Relaxed structures: In0.3125Al0.6875As0.1875P0.8125/GaAs0.625P0.375 on GaAs(001)

Each layer is strained to the substrate's lattice, and an alloy is one quasirandom cell.

A superlattice of the two layers (Al15As21Ga24In9P27), relaxed in r2SCAN:
96
Lattice="7.9917 0 0 0 7.9917 0 0 0 33.2924" pbc="T T T"
In 3.925 4.037 0.736
Al 0.078 4.012 0.777
In 3.969 7.94 0.774
In 0.028 7.971 0.803
As 6.081 4.098 2.164
P 1.913 3.998 2.29
P 5.984 7.892 2.264
P 2.009 7.988 2.362
Al 1.993 2 3.633
Al 1.983 5.991 3.634
Al 6.002 6.015 3.645
In 5.988 1.985 3.659
P 3.999 5.994 4.948
P 7.983 6.007 4.961
P 0.105 1.987 5.05
P 3.883 1.994 5.066
Al 0.034 4.016 6.273
Al 3.957 4.026 6.294
Al 0.003 7.973 6.316
Al 3.991 7.958 6.337
P 1.986 4.096 7.588
P 1.977 7.891 7.606
P 6.016 0.007 7.674
As 6.002 3.981 7.654
In 1.982 2.003 9.016
Al 1.936 5.987 8.977
Al 6.057 6.018 9.016
Al 6.015 1.966 9.067
As 3.974 6.009 10.286
P 4.084 1.975 10.407
P 0.025 5.908 10.377
P 7.909 2.075 10.491
Al 0.04 4.022 11.837
In 3.952 3.992 11.892
In 0.011 7.954 11.89
In 3.975 7.986 11.943
As 6.106 4.115 13.307
P 1.879 3.992 13.36
P 6.004 7.883 13.406
P 1.975 0.008 13.476
Al 1.958 2.021 14.738
Al 1.97 5.976 14.718
In 6.025 1.988 14.775
Al 6.006 6.018 14.797
P 3.969 5.984 16.043
P 3.883 2.013 16.115
P 0.015 6.002 16.092
P 0.109 1.999 16.202
Ga 0.022 4.031 17.441
Ga 3.967 4.012 17.397
Ga 3.955 7.981 17.389
Ga 0.032 7.963 17.454
As 2.01 4.027 18.844
As 5.977 4.009 18.788
As 5.972 7.983 18.795
As 2.015 7.967 18.868
Ga 2.004 2.012 20.213
Ga 5.986 2.008 20.182
Ga 5.943 5.987 20.223
Ga 2.047 5.984 20.281
As 4.003 2.016 21.605
As 7.984 2.019 21.597
P 4.009 5.977 21.603
As 7.978 5.977 21.605
Ga 4.002 7.94 22.919
Ga 7.987 0.002 22.963
Ga 4.002 4.048 22.994
Ga 7.986 3.999 23.043
P 2.016 4.012 24.329
P 5.977 4.011 24.336
As 2.014 7.978 24.329
As 5.979 7.98 24.336
Ga 2.054 2.046 25.661
Ga 5.94 2.047 25.661
Ga 2.005 5.948 25.707
Ga 5.989 5.947 25.707
P 4 2.009 27.018
As 7.99 2.015 27.004
P 4 5.983 27.022
P 7.991 5.974 27.003
Ga 4.005 0 28.328
Ga 4.001 3.995 28.33
Ga 7.987 7.938 28.33
Ga 7.991 4.047 28.371
As 2.012 4.005 29.734
As 1.992 7.981 29.723
As 5.985 4.01 29.753
As 6.005 7.977 29.761
Ga 1.981 1.997 31.113
Ga 6.023 2.008 31.145
Ga 2.04 5.994 31.137
Ga 5.961 5.982 31.19
As 3.988 1.981 32.476
As 0.035 5.905 32.539
P 3.973 6.002 32.466
As 0.022 2.081 32.575
